Relaxed point defects in ZrSi2O6 (P-31m)

Each is one defect in a periodic cell, named by the atoms that it adds and removes. Nearby atoms may have rearranged, and its site needn't be the most stable one. Unless it was free, the lattice is the bulk crystal's, which may come from another functional.

One interstitial Zr atom (O72Si24Zr13, charge +3, atomic moments summing to 0.8 μB), loosely relaxed in r2SCAN:
109
Lattice="9.2842 0 -4.547 -4.6421 8.0403 -4.547 4.6421 8.0403 4.547" pbc="T T T"
Si 4.669 5.338 -6.79
Si 2.316 9.364 -6.809
Si 4.612 10.743 -6.785
Si 6.978 6.654 -6.736
Si 6.993 9.328 -6.462
O 7.825 2.576 -5.873
O 0.854 6.5 -5.901
O -1.615 8.008 -5.861
O 5.282 4.009 -5.83
O 3.165 5.482 -5.843
O 7.847 5.453 -5.819
O 5.486 6.555 -5.793
O 2.881 8.012 -5.796
O 0.783 9.466 -5.842
O 5.48 9.55 -5.763
O 3.142 10.581 -5.824
O 7.839 10.6 -5.774
O 5.265 12.071 -5.825
O 7.806 13.566 -5.825
O 7.6 7.98 -5.684
Zr 0.33 7.828 -4.551
Zr 6.965 3.99 -4.542
Zr 4.632 8.027 -4.501
Zr 9.34 8.046 -4.479
Zr 6.956 12.089 -4.506
O 4.018 4.024 -3.275
O 6.147 5.474 -3.263
O 1.467 5.575 -3.304
O 3.809 6.588 -3.274
O 6.13 10.604 -3.256
O 3.994 12.037 -3.278
O 6.114 13.51 -3.282
O 8.476 1.443 -3.213
O 6.13 2.536 -3.24
O 8.635 4.023 -3.233
O -0.83 6.646 -3.2
O 8.442 6.592 -3.224
O 6.311 8.045 -3.246
O 1.743 8.079 -3.193
O -0.841 9.417 -3.163
O 3.797 9.497 -3.23
O 8.444 9.489 -3.247
O 1.46 10.602 -3.242
O 8.655 12.061 -3.244
O 8.437 14.559 -3.212
O -2.985 8.033 -3.068
Si 4.657 2.689 -2.292
Si 0.019 5.374 -2.274
Si 4.692 5.351 -2.323
Si 2.358 6.724 -2.274
Si 6.962 6.714 -2.272
Si 6.962 9.382 -2.274
Si 0.013 10.731 -2.258
Si 4.652 10.716 -2.277
Si 9.279 10.72 -2.274
Si 4.613 13.355 -2.328
Si 6.971 14.713 -2.304
Si 9.228 5.36 -2.221
Si 11.583 6.725 -2.245
Si 2.336 9.433 -2.226
O 0.819 1.443 -1.48
O 3.09 2.604 -1.389
O 3.223 5.513 -1.356
O 0.697 4.003 -1.349
O 5.266 4.007 -1.306
O 7.777 5.484 -1.272
O 5.478 6.583 -1.317
O 10.112 6.583 -1.268
O 2.966 8.049 -1.275
O 7.604 8.05 -1.293
O 12.181 8.072 -1.336
O 0.85 9.512 -1.274
O 5.479 9.487 -1.302
O 10.128 9.509 -1.305
O 3.17 10.631 -1.285
O 7.795 10.613 -1.301
O 0.617 12.085 -1.309
O 5.287 12.059 -1.326
O 3.157 13.509 -1.317
O 0.845 14.663 -1.336
O 0.917 6.528 -1.246
Zr 6.995 12.112 -0.071
Zr 2.243 1.294 -0.002
Zr 6.94 4.009 -0.001
Zr 2.301 4.413 0.002
Zr 13.691 7.906 -0.002
Zr 4.623 8.042 -0.047
Zr 9.304 8.023 -0.044
Zr 2.293 12.081 -0.007
O 6.065 10.637 1.134
O 3.735 6.534 1.248
O 6.367 8.017 1.217
O 3.775 9.517 1.245
O 8.455 9.532 1.224
O 1.486 2.635 1.315
O 3.946 3.989 1.293
O 6.09 5.475 1.275
O 8.442 6.568 1.275
O 1.685 8.043 1.294
O 11.007 8.022 1.276
O 1.468 10.615 1.281
O 4.001 12.113 1.271
O 1.499 13.534 1.324
O 1.413 5.533 1.352
Si 6.931 9.441 1.909
Si 6.967 6.667 2.237
Si 2.312 9.419 2.241
Si 4.607 10.761 2.188
Si 4.624 5.368 2.26

One interstitial Si atom (O72Si25Zr12, charge +4), loosely relaxed in r2SCAN:
109
Lattice="9.2842 0 -4.547 -4.6421 8.0403 -4.547 4.6421 8.0403 4.547" pbc="T T T"
Si 4.669 5.336 -6.795
Si 2.32 9.357 -6.823
Si 6.961 9.384 -6.648
O 0.856 6.512 -5.878
O 5.494 6.631 -5.897
O 7.573 8.027 -5.874
O 5.48 9.532 -5.874
O 7.83 10.593 -5.876
O 5.312 12.03 -5.897
O 7.83 2.56 -5.834
O 5.295 4.023 -5.834
O 3.17 5.459 -5.825
O 7.829 5.482 -5.847
O 2.904 8.011 -5.813
O 0.817 9.477 -5.846
O 3.148 10.584 -5.845
O 7.801 13.58 -5.816
O -1.661 8.174 -5.675
Zr 6.973 4.021 -4.55
Zr 0.282 7.881 -4.552
Zr 4.637 8.037 -4.516
Zr 9.29 8.04 -4.516
Si -2.318 9.381 -4.546
Zr 6.962 12.069 -4.515
O -2.976 8.171 -3.413
O -0.942 9.417 -3.412
O 6.135 2.541 -3.255
O 8.667 4.001 -3.266
O 1.481 5.537 -3.279
O 6.128 5.464 -3.261
O -0.833 6.62 -3.254
O 3.819 6.587 -3.27
O 6.324 8.042 -3.259
O 8.441 9.497 -3.257
O 1.451 10.596 -3.266
O 6.121 10.603 -3.26
O 3.987 12.062 -3.264
O 6.113 13.498 -3.271
O 8.465 1.432 -3.249
O 3.971 3.988 -3.202
O 8.432 6.577 -3.246
O 1.748 8.065 -3.216
O 3.8 9.506 -3.243
O 8.656 12.058 -3.246
O 8.43 14.556 -3.218
Si -0.028 2.732 -2.276
Si 4.697 2.68 -2.276
Si 9.23 2.68 -2.277
Si 0.018 5.376 -2.277
Si 4.675 5.351 -2.301
Si -2.294 6.663 -2.282
Si 2.355 6.722 -2.273
Si 6.962 6.705 -2.274
Si 11.57 6.723 -2.274
Si 6.961 9.382 -2.274
Si 4.644 10.72 -2.275
Si 9.28 10.721 -2.274
Si 0.022 10.767 -2.281
Si 4.613 13.375 -2.302
Si 2.292 14.696 -2.272
Si 6.963 14.702 -2.275
Si 9.246 5.352 -2.247
Si 2.329 9.417 -2.246
O 0.666 4.013 -1.299
O 5.26 4.001 -1.286
O 3.214 5.523 -1.33
O 7.796 5.465 -1.286
O 0.891 6.557 -1.269
O 5.489 6.58 -1.305
O 10.102 6.589 -1.277
O 7.599 8.043 -1.288
O 2.971 8.058 -1.275
O 12.175 8.067 -1.33
O 0.795 9.489 -1.348
O 5.483 9.5 -1.289
O 10.125 9.511 -1.303
O 3.151 10.62 -1.288
O 7.801 10.606 -1.291
O 0.622 12.084 -1.3
O 5.269 12.057 -1.304
O 3.153 13.546 -1.285
O 0.829 14.656 -1.299
O 0.947 1.373 -1.127
O 3.036 2.518 -1.133
Zr 6.95 4.014 -0.001
Zr 2.314 4.343 -0.001
Zr 13.649 7.882 -0.003
Zr 4.638 8.04 -0.031
Zr 9.288 8.039 -0.033
Zr 2.315 12.073 -0.003
Zr 6.962 12.069 -0.033
O 1.604 2.513 1.133
O 3.969 4.013 1.293
O 1.425 5.528 1.33
O 6.096 5.479 1.293
O 3.747 6.557 1.266
O 8.43 6.629 1.348
O 6.352 8.025 1.331
O 11.017 8.01 1.266
O 1.669 8.059 1.277
O 3.844 9.487 1.348
O 8.443 9.53 1.329
O 1.487 10.617 1.285
O 6.091 10.589 1.328
O 4.015 12.087 1.291
O 1.487 13.546 1.282
Si 6.962 9.383 2.106
Si 2.31 9.419 2.246
Si 4.619 5.373 2.271

O in place of one Zr atom (O73Si24Zr11, charge +2, atomic moments summing to 3.4 μB), loosely relaxed in r2SCAN:
108
Lattice="9.2842 0 -4.547 -4.6421 8.0403 -4.547 4.6421 8.0403 4.547" pbc="T T T"
Si 4.657 5.339 -6.78
Si 2.301 6.708 -6.802
Si 6.98 6.685 -6.781
Si 2.298 9.387 -6.799
O 7.787 2.612 -5.884
O 5.46 6.625 -5.868
O 3.018 8.042 -5.898
O 5.454 9.452 -5.918
O 5.272 4.018 -5.817
O 3.159 5.473 -5.799
O 7.824 5.486 -5.826
O 0.86 6.587 -5.831
O 7.593 8.047 -5.813
O -1.691 8.056 -5.835
O 0.836 9.505 -5.839
O 3.176 10.591 -5.822
O 7.791 10.593 -5.849
O 5.29 12.061 -5.844
O 7.816 13.514 -5.831
Zr 2.328 4.033 -4.553
Zr 6.971 12.046 -4.551
Zr 6.954 4.047 -4.534
Zr 0.027 8.033 -4.538
Zr 4.647 8.063 -4.457
Zr 9.28 8.056 -4.541
Zr 2.344 12.051 -4.535
O 8.642 4.002 -3.258
O 1.708 8.038 -3.259
O -0.868 9.471 -3.266
O 1.47 10.582 -3.267
O 6.113 10.584 -3.258
O 4.033 12.066 -3.255
O 6.156 13.535 -3.256
O 8.42 1.49 -3.243
O 6.162 2.574 -3.246
O 4.005 4.017 -3.241
O 1.484 5.48 -3.243
O 6.124 5.488 -3.244
O -0.858 6.623 -3.242
O 3.812 6.587 -3.244
O 8.455 6.581 -3.248
O -2.967 8.031 -3.222
O 6.332 8.038 -3.238
O 3.803 9.503 -3.231
O 8.438 9.511 -3.248
O 8.646 12.096 -3.247
O 8.447 14.618 -3.209
Si 4.661 2.701 -2.27
Si 9.296 2.709 -2.264
Si 0.012 5.384 -2.27
Si 4.648 5.358 -2.257
Si 9.292 5.361 -2.285
Si 2.326 6.704 -2.261
Si 6.985 6.701 -2.253
Si -2.315 9.401 -2.268
Si 2.316 9.397 -2.253
Si 6.967 9.387 -2.256
Si -0.008 10.695 -2.3
Si 9.279 10.723 -2.27
Si 0.029 13.384 -2.262
Si 4.665 13.399 -2.279
Si 4.642 10.734 -2.249
Si 2.323 14.698 -2.249
O 3.132 2.512 -1.312
O 0.615 3.974 -1.314
O 5.274 4.016 -1.286
O 3.171 5.49 -1.289
O 7.828 5.478 -1.292
O 0.846 6.58 -1.289
O 5.493 6.587 -1.291
O 10.165 6.569 -1.308
O 2.963 8.048 -1.287
O 7.608 8.048 -1.282
O 12.184 8.101 -1.284
O 0.824 9.47 -1.313
O 5.487 9.506 -1.275
O 10.121 9.509 -1.302
O 3.151 10.63 -1.291
O 7.799 10.622 -1.294
O 0.606 11.986 -1.316
O 5.323 12.062 -1.3
O 3.238 13.506 -1.294
O 0.962 14.414 -1.275
O 0.526 1.188 -1.034
Zr 2.218 12.174 -0.053
Zr 2.337 4.01 -0.008
Zr 4.644 8.024 -0.014
Zr 9.349 7.981 -0.029
O 6.146 5.443 1.25
O 8.503 9.514 1.24
O 4 12.128 1.228
O 1.482 2.573 1.284
O 3.992 4.008 1.286
O 1.489 5.463 1.284
O 3.832 6.591 1.325
O 8.457 6.596 1.306
O 1.704 8.033 1.312
O 6.309 8.032 1.349
O 10.952 8.049 1.32
O 3.801 9.509 1.316
O 1.464 10.622 1.274
O 6.073 10.502 1.433
O 1.495 13.505 1.359
Si 7.114 9.322 2.163
Si 2.291 9.424 2.239
Si 4.534 10.833 2.158
Si 2.353 6.662 2.251
O 4.529 8.223 3.868

O in place of one Zr atom (O73Si24Zr11, charge -2, atomic moments summing to 1.8 μB), loosely relaxed in r2SCAN:
108
Lattice="9.2842 0 -4.547 -4.6421 8.0403 -4.547 4.6421 8.0403 4.547" pbc="T T T"
O 4.377 7.592 -8.577
Si 4.722 5.301 -6.751
Si 2.229 6.743 -6.755
Si 6.944 9.356 -6.832
Si 4.626 10.695 -6.831
O 7.792 2.569 -5.867
O 3.193 5.534 -5.934
O 5.471 6.596 -5.86
O -1.67 8.031 -5.864
O 2.976 8.037 -5.863
O 5.282 3.998 -5.798
O 7.792 5.479 -5.836
O 0.819 6.575 -5.803
O 7.624 8.043 -5.796
O 0.847 9.488 -5.837
O 5.472 9.481 -5.84
O 3.153 10.62 -5.791
O 7.79 10.598 -5.835
O 5.282 12.047 -5.833
O 7.795 13.501 -5.824
Zr 6.957 12.051 -4.575
Zr 7.045 3.948 -4.532
Zr 2.317 4.013 -4.537
Zr -0.099 8.077 -4.534
Zr 4.647 8.057 -4.542
O 8.465 14.664 -3.361
O 3.991 4.023 -3.256
O 1.488 5.468 -3.255
O 6.124 5.464 -3.265
O 3.797 6.576 -3.271
O 1.673 8.035 -3.267
O 6.32 8.034 -3.256
O 3.799 9.49 -3.251
O 8.429 9.508 -3.261
O 1.48 10.599 -3.252
O 6.117 10.595 -3.26
O 4.021 12.053 -3.264
O 8.361 1.579 -3.234
O 6.08 2.575 -3.248
O 8.666 4.051 -3.24
O -0.812 6.554 -3.249
O 8.441 6.584 -3.25
O -2.822 8.029 -3.228
O -0.829 9.528 -3.241
O 8.666 12.09 -3.245
O 6.137 13.549 -3.244
Si 6.978 1.37 -2.28
Si 4.63 2.671 -2.277
Si -0.004 5.344 -2.277
Si 4.642 5.355 -2.281
Si 9.291 5.363 -2.266
Si -2.303 6.727 -2.277
Si 2.318 6.699 -2.28
Si 6.961 6.688 -2.282
Si 11.616 9.342 -2.252
Si 2.309 9.372 -2.279
Si 6.957 9.377 -2.272
Si -0.002 10.729 -2.268
Si 4.642 10.716 -2.27
Si 9.286 10.709 -2.285
Si 4.63 13.395 -2.287
Si 11.617 6.723 -2.24
Si 0.017 13.421 -2.24
Si 2.281 14.729 -2.25
O 0.899 1.557 -1.345
O 3.191 2.571 -1.298
O 5.276 4.019 -1.304
O 0.628 4.05 -1.297
O 3.16 5.476 -1.301
O 7.799 5.472 -1.3
O 0.841 6.582 -1.307
O 5.48 6.583 -1.316
O 10.093 6.56 -1.291
O 2.958 8.038 -1.311
O 7.603 8.04 -1.303
O 12.11 8.034 -1.318
O 0.836 9.489 -1.302
O 5.478 9.491 -1.303
O 10.088 9.51 -1.303
O 3.158 10.608 -1.304
O 7.795 10.619 -1.316
O 0.632 12.017 -1.29
O 5.298 12.062 -1.315
O 3.192 13.49 -1.304
O 0.905 14.501 -1.315
Zr 2.297 3.977 0.012
Zr 6.943 4.029 -0.002
Zr 0.015 8.027 0.001
Zr 4.634 8.023 0.04
Zr 9.308 8.041 -0.001
Zr 2.306 12.089 0
O 6.13 5.454 1.242
O 1.659 8.035 1.245
O 6.144 10.641 1.213
O 1.482 2.571 1.32
O 3.997 4.029 1.307
O 1.49 5.475 1.308
O 3.8 6.58 1.302
O 8.441 6.583 1.298
O 6.318 8.034 1.279
O 10.946 8.041 1.329
O 3.8 9.486 1.279
O 8.432 9.486 1.296
O 1.481 10.602 1.298
O 4 12.044 1.294
O 1.489 13.5 1.335
Si 6.92 9.378 2.293
Si 4.664 10.684 2.291

O in place of one Zr atom (O73Si24Zr11, charge -4), loosely relaxed in r2SCAN:
108
Lattice="9.2842 0 -4.547 -4.6421 8.0403 -4.547 4.6421 8.0403 4.547" pbc="T T T"
O 4.352 7.566 -8.213
Si 4.666 5.324 -6.776
Si 2.279 6.706 -6.777
O 5.456 9.455 -5.955
O 7.793 2.559 -5.933
O 5.484 6.608 -5.889
O -1.678 8.028 -5.928
O 2.979 8.055 -5.887
O 7.809 13.527 -5.864
O 5.299 4.007 -5.801
O 3.156 5.468 -5.78
O 7.798 5.453 -5.815
O 0.819 6.591 -5.804
O 7.611 8.047 -5.783
O 0.821 9.481 -5.814
O 3.161 10.615 -5.788
O 7.79 10.617 -5.827
O 5.298 12.055 -5.825
Zr 9.274 8.037 -4.554
Zr 4.649 8.052 -4.611
Zr 2.322 12.049 -4.555
Zr 7.104 3.795 -4.487
Zr 2.318 4.014 -4.537
Zr -0.26 8.053 -4.486
Zr 7.021 12.163 -4.544
O 8.237 1.832 -3.351
O 6.142 5.437 -3.259
O 3.807 6.592 -3.283
O -2.541 8.049 -3.349
O 1.641 8.038 -3.265
O 6.315 8.032 -3.275
O 3.798 9.486 -3.272
O 6.122 10.603 -3.274
O 5.994 2.571 -3.227
O 3.965 4.023 -3.226
O 8.706 4.144 -3.228
O 1.502 5.446 -3.224
O -0.77 6.479 -3.227
O 8.456 6.617 -3.229
O 8.438 9.489 -3.245
O -0.769 9.61 -3.226
O 1.502 10.63 -3.23
O 8.656 12.011 -3.207
O 3.998 12.052 -3.249
O 6.074 13.504 -3.204
O 8.313 14.397 -3.248
Si 6.961 1.363 -2.31
Si 9.27 2.697 -2.325
Si 4.651 5.355 -2.301
Si -2.298 6.713 -2.307
Si 2.314 6.708 -2.301
Si 6.963 6.686 -2.296
Si -2.304 9.374 -2.324
Si 2.307 9.372 -2.295
Si 6.956 9.375 -2.289
Si 4.642 10.715 -2.288
Si 9.295 10.707 -2.254
Si 4.623 13.401 -2.254
Si 4.599 2.663 -2.229
Si 0.004 5.313 -2.23
Si 9.312 5.398 -2.236
Si 0.017 10.765 -2.236
O 0.868 1.505 -1.371
O 12.135 8.059 -1.369
O 0.913 14.534 -1.367
O 3.156 2.561 -1.274
O 0.639 4.015 -1.273
O 5.26 4.024 -1.281
O 3.172 5.497 -1.304
O 7.806 5.487 -1.288
O 0.854 6.569 -1.285
O 5.482 6.583 -1.335
O 10.112 6.579 -1.268
O 2.958 8.041 -1.331
O 7.591 8.038 -1.306
O 0.847 9.504 -1.29
O 5.476 9.486 -1.325
O 10.099 9.507 -1.297
O 3.163 10.597 -1.311
O 7.792 10.591 -1.296
O 0.642 12.046 -1.268
O 5.275 12.044 -1.294
O 3.182 13.498 -1.298
Zr 2.33 4.037 0.026
Zr 4.635 8.024 0.015
Zr 9.3 8.06 0.025
Zr 2.327 12.087 0.028
O 6.139 5.444 1.213
O 1.643 8.037 1.212
O 6.317 8.026 1.225
O 3.793 9.484 1.224
O 6.131 10.617 1.223
O 1.502 2.602 1.283
O 4.015 4.056 1.319
O 1.506 5.504 1.323
O 3.805 6.589 1.262
O 8.435 6.572 1.286
O 10.925 8.033 1.32
O 8.402 9.497 1.304
O 1.475 10.591 1.285
O 4.025 12.025 1.3
O 1.495 13.481 1.323
Si 4.674 5.412 2.299
Si 6.917 6.684 2.258
Si 2.352 6.756 2.298
Si 2.329 9.33 2.256
Si 6.89 9.366 2.276
Si 4.668 10.653 2.274

O in place of one Zr atom (O73Si24Zr11, charge +3, atomic moments summing to 0.9 μB), loosely relaxed in r2SCAN:
108
Lattice="9.2842 0 -4.547 -4.6421 8.0403 -4.547 4.6421 8.0403 4.547" pbc="T T T"
Si 4.665 5.337 -6.793
Si 2.288 6.706 -6.8
Si 6.981 6.68 -6.789
Si 2.295 9.386 -6.795
O 7.834 2.576 -5.861
O 5.465 6.616 -5.881
O 3.012 8.038 -5.898
O -1.694 8.072 -5.855
O 5.465 9.462 -5.914
O 7.803 13.505 -5.857
O 5.281 4.019 -5.823
O 3.161 5.475 -5.801
O 7.825 5.481 -5.836
O 0.844 6.585 -5.824
O 7.593 8.047 -5.81
O 0.839 9.513 -5.836
O 3.176 10.593 -5.81
O 7.801 10.608 -5.847
O 5.289 12.058 -5.846
Zr 2.343 4.056 -4.563
Zr 6.953 4.057 -4.53
Zr 0.032 8.046 -4.53
Zr 4.658 8.063 -4.466
Zr 9.269 8.058 -4.543
Zr 2.347 12.052 -4.545
Zr 6.963 12.053 -4.544
O 8.641 3.991 -3.26
O 8.45 6.574 -3.256
O 1.704 8.047 -3.256
O -0.86 9.476 -3.259
O 1.472 10.6 -3.259
O 6.117 10.592 -3.253
O 8.428 1.461 -3.235
O 6.171 2.579 -3.242
O 4.01 4.022 -3.245
O 1.482 5.483 -3.245
O 6.122 5.494 -3.25
O -0.852 6.633 -3.242
O 3.809 6.594 -3.245
O -2.955 8.031 -3.228
O 6.333 8.046 -3.235
O 3.807 9.503 -3.231
O 8.448 9.515 -3.241
O 4.019 12.073 -3.243
O 8.65 12.091 -3.249
O 6.145 13.532 -3.249
O 8.436 14.617 -3.22
Si 4.673 2.712 -2.271
Si 9.3 2.706 -2.26
Si 0.015 5.402 -2.271
Si 4.647 5.365 -2.263
Si 9.281 5.351 -2.291
Si 2.326 6.707 -2.264
Si 6.986 6.706 -2.258
Si -2.305 9.406 -2.262
Si 2.317 9.401 -2.26
Si 6.975 9.391 -2.255
Si -0.002 10.709 -2.293
Si 4.646 10.736 -2.254
Si 9.283 10.723 -2.263
Si 4.646 13.4 -2.264
O 3.141 2.52 -1.317
O 0.613 3.977 -1.317
O 5.282 4.028 -1.288
O 3.172 5.494 -1.29
O 7.817 5.474 -1.297
O 0.849 6.59 -1.289
O 5.494 6.593 -1.291
O 10.147 6.558 -1.315
O 7.612 8.049 -1.281
O 12.144 8.042 -1.269
O 2.96 8.053 -1.288
O 0.834 9.502 -1.3
O 5.493 9.513 -1.269
O 10.141 9.508 -1.289
O 3.162 10.619 -1.284
O 7.803 10.625 -1.289
O 0.614 12.058 -1.317
O 5.299 12.07 -1.288
O 3.167 13.533 -1.288
O 0.903 14.506 -1.261
O 0.55 1.003 -0.917
Zr 2.318 4.013 -0.024
Zr 4.639 8.032 -0.045
Zr 9.367 7.985 -0.04
Zr 2.234 12.103 -0.036
O 8.519 9.53 1.218
O 4.001 12.144 1.216
O 1.484 2.57 1.279
O 3.994 4.004 1.269
O 1.476 5.46 1.269
O 6.118 5.484 1.288
O 3.82 6.604 1.322
O 8.454 6.593 1.298
O 1.698 8.038 1.301
O 10.936 8.049 1.331
O 3.819 9.489 1.346
O 1.48 10.615 1.295
O 1.501 13.497 1.335
O 6.303 8.048 1.355
O 6.063 10.497 1.454
Si 7.143 9.346 2.138
Si 4.527 10.859 2.136
Si 4.616 5.33 2.232
Si 2.321 6.657 2.236
Si 6.993 6.693 2.253
Si 2.304 9.406 2.252
O 4.601 8.03 3.884

O in place of one Zr atom (O73Si24Zr11, charge +1, atomic moments summing to 2.6 μB), loosely relaxed in r2SCAN:
108
Lattice="9.2842 0 -4.547 -4.6421 8.0403 -4.547 4.6421 8.0403 4.547" pbc="T T T"
Si 4.652 5.332 -6.778
Si 2.309 6.71 -6.797
Si 6.982 6.679 -6.778
Si 6.96 9.395 -6.796
O 7.751 2.655 -5.943
O 5.459 6.624 -5.872
O 2.985 8.029 -5.872
O 0.841 9.486 -5.852
O 5.48 9.47 -5.871
O 5.29 12.056 -5.852
O 5.27 4.01 -5.819
O 3.156 5.466 -5.796
O 7.819 5.481 -5.819
O 0.852 6.584 -5.837
O -1.689 8.031 -5.833
O 7.615 8.04 -5.792
O 3.162 10.604 -5.806
O 7.799 10.595 -5.838
O 7.815 13.519 -5.832
Zr 2.323 4.026 -4.543
Zr 6.99 3.976 -4.517
Zr 9.279 8.041 -4.543
Zr 0.031 8.052 -4.546
Zr 4.619 8.08 -4.506
Zr 2.334 12.038 -4.547
Zr 6.938 12.037 -4.547
O 8.376 1.573 -3.257
O 6.083 2.584 -3.25
O 8.648 4.064 -3.25
O -0.867 9.472 -3.252
O 1.461 10.576 -3.26
O 4.037 12.063 -3.26
O 6.157 13.528 -3.252
O 3.975 4.011 -3.224
O 1.485 5.479 -3.238
O 6.129 5.464 -3.241
O -0.853 6.61 -3.239
O 3.811 6.582 -3.237
O 8.466 6.603 -3.224
O -2.939 8.027 -3.224
O 1.707 8.035 -3.248
O 6.319 8.031 -3.237
O 3.798 9.502 -3.226
O 8.439 9.495 -3.238
O 6.115 10.58 -3.247
O 8.629 12.085 -3.24
O 8.446 14.603 -3.224
Si 6.99 1.355 -2.32
Si 4.644 2.676 -2.266
Si 9.258 2.664 -2.319
Si 0.007 5.372 -2.265
Si 4.644 5.351 -2.264
Si 9.287 5.357 -2.266
Si 2.329 6.697 -2.26
Si 6.97 6.694 -2.264
Si 6.962 9.372 -2.259
Si -0.01 10.694 -2.283
Si 9.272 10.72 -2.266
Si 4.669 13.396 -2.283
Si 2.315 9.391 -2.248
Si 4.636 10.731 -2.248
Si 0.043 13.38 -2.248
Si 2.318 14.693 -2.248
O 3.124 2.496 -1.293
O 0.626 3.985 -1.305
O 5.257 4.005 -1.277
O 3.166 5.483 -1.276
O 7.829 5.491 -1.277
O 0.846 6.581 -1.283
O 5.487 6.576 -1.288
O 10.202 6.583 -1.293
O 2.96 8.044 -1.275
O 7.595 8.041 -1.276
O 0.829 9.465 -1.302
O 5.48 9.499 -1.274
O 10.162 9.491 -1.305
O 3.146 10.632 -1.292
O 7.804 10.598 -1.284
O 0.621 11.988 -1.305
O 5.315 12.056 -1.302
O 3.234 13.497 -1.304
O 0.956 14.424 -1.268
O 0.588 1.388 -1.219
O 12.429 8.225 -1.22
Zr 2.341 3.973 -0.009
Zr 4.652 8.021 -0.019
Zr 9.316 8 -0.009
Zr 2.251 12.182 -0.037
O 1.432 10.612 1.239
O 4.02 12.107 1.24
O 1.485 2.567 1.296
O 3.992 4.012 1.303
O 6.144 5.439 1.252
O 1.479 5.457 1.266
O 3.835 6.591 1.342
O 8.456 6.589 1.302
O 6.3 8.016 1.342
O 10.96 8.04 1.295
O 3.784 9.528 1.257
O 8.461 9.488 1.266
O 1.76 8.022 1.387
O 6.1 10.528 1.388
O 1.497 13.49 1.364
Si 2.341 6.592 2.211
Si 7.047 9.31 2.211
Si 2.3 9.473 2.193
Si 4.572 10.785 2.192
O 4.463 8.349 3.815

O in place of one Zr atom (O73Si24Zr11, charge -1, atomic moments summing to 2.6 μB), loosely relaxed in r2SCAN:
108
Lattice="9.2842 0 -4.547 -4.6421 8.0403 -4.547 4.6421 8.0403 4.547" pbc="T T T"
O 4.388 7.612 -8.556
Si 4.729 5.296 -6.738
Si 2.222 6.745 -6.743
O 7.796 2.576 -5.885
O 3.193 5.532 -5.929
O 5.472 6.6 -5.861
O -1.666 8.036 -5.881
O 2.982 8.04 -5.869
O 5.472 9.482 -5.871
O 5.282 3.993 -5.789
O 7.805 5.467 -5.829
O 0.817 6.572 -5.795
O 7.623 8.045 -5.796
O 0.831 9.494 -5.831
O 3.156 10.622 -5.792
O 7.784 10.602 -5.845
O 5.289 12.046 -5.843
O 7.799 13.503 -5.822
Zr 6.956 12.047 -4.567
Zr 7.048 3.931 -4.524
Zr -0.11 8.069 -4.524
Zr 4.656 8.072 -4.546
O 8.464 14.662 -3.387
O 8.34 1.604 -3.256
O 6.13 5.457 -3.258
O 3.801 6.582 -3.276
O 1.667 8.035 -3.263
O 6.324 8.031 -3.252
O 8.432 9.508 -3.258
O 6.114 10.587 -3.257
O 4.02 12.056 -3.261
O 6.068 2.582 -3.237
O 3.978 4.021 -3.247
O 8.669 4.063 -3.242
O 1.493 5.458 -3.248
O -0.801 6.551 -3.237
O 8.449 6.59 -3.241
O -2.798 8.024 -3.244
O -0.822 9.534 -3.244
O 3.794 9.493 -3.248
O 1.48 10.607 -3.246
O 8.672 12.093 -3.24
O 6.137 13.555 -3.24
Si 6.97 1.377 -2.278
Si 4.622 2.677 -2.264
Si 9.269 2.661 -2.303
Si 0.004 5.343 -2.267
Si 4.645 5.355 -2.295
Si 9.29 5.363 -2.261
Si -2.295 6.723 -2.273
Si 2.318 6.701 -2.294
Si 6.969 6.688 -2.281
Si -2.336 9.36 -2.303
Si 2.307 9.38 -2.28
Si 6.958 9.373 -2.267
Si -0.004 10.723 -2.265
Si 4.638 10.715 -2.265
Si 9.285 10.708 -2.281
Si 4.632 13.393 -2.283
Si 11.622 6.727 -2.232
Si 11.605 9.345 -2.25
Si 0.019 13.426 -2.23
Si 2.286 14.718 -2.241
O 0.842 1.462 -1.343
O 3.126 2.549 -1.298
O 0.64 3.982 -1.302
O 5.25 4.017 -1.29
O 3.171 5.493 -1.303
O 7.801 5.471 -1.296
O 0.854 6.556 -1.292
O 5.484 6.579 -1.314
O 10.101 6.556 -1.286
O 2.955 8.041 -1.31
O 7.604 8.039 -1.291
O 12.116 8.043 -1.313
O 0.836 9.487 -1.3
O 5.475 9.485 -1.297
O 10.088 9.508 -1.299
O 3.156 10.609 -1.295
O 7.792 10.618 -1.311
O 0.624 12.018 -1.29
O 5.303 12.057 -1.312
O 3.194 13.489 -1.301
O 0.908 14.506 -1.298
Zr 6.949 4.025 0.003
Zr 2.337 4.054 0.032
Zr 0.01 8.03 0.002
Zr 4.616 7.992 -0.004
Zr 9.331 8.021 -0.008
Zr 2.274 12.101 -0.012
Zr 6.963 12.06 -0.003
O 6.125 5.464 1.247
O 6.133 10.622 1.245
O 1.482 2.571 1.276
O 4.002 4.03 1.311
O 1.49 5.482 1.312
O 3.802 6.58 1.306
O 8.434 6.585 1.299
O 1.668 8.037 1.251
O 10.941 8.045 1.337
O 6.288 8.054 1.312
O 3.827 9.478 1.296
O 8.44 9.497 1.28
O 1.485 10.6 1.296
O 4.004 12.06 1.274
O 1.494 13.499 1.341
Si 6.981 9.368 2.23
Si 4.622 10.731 2.221
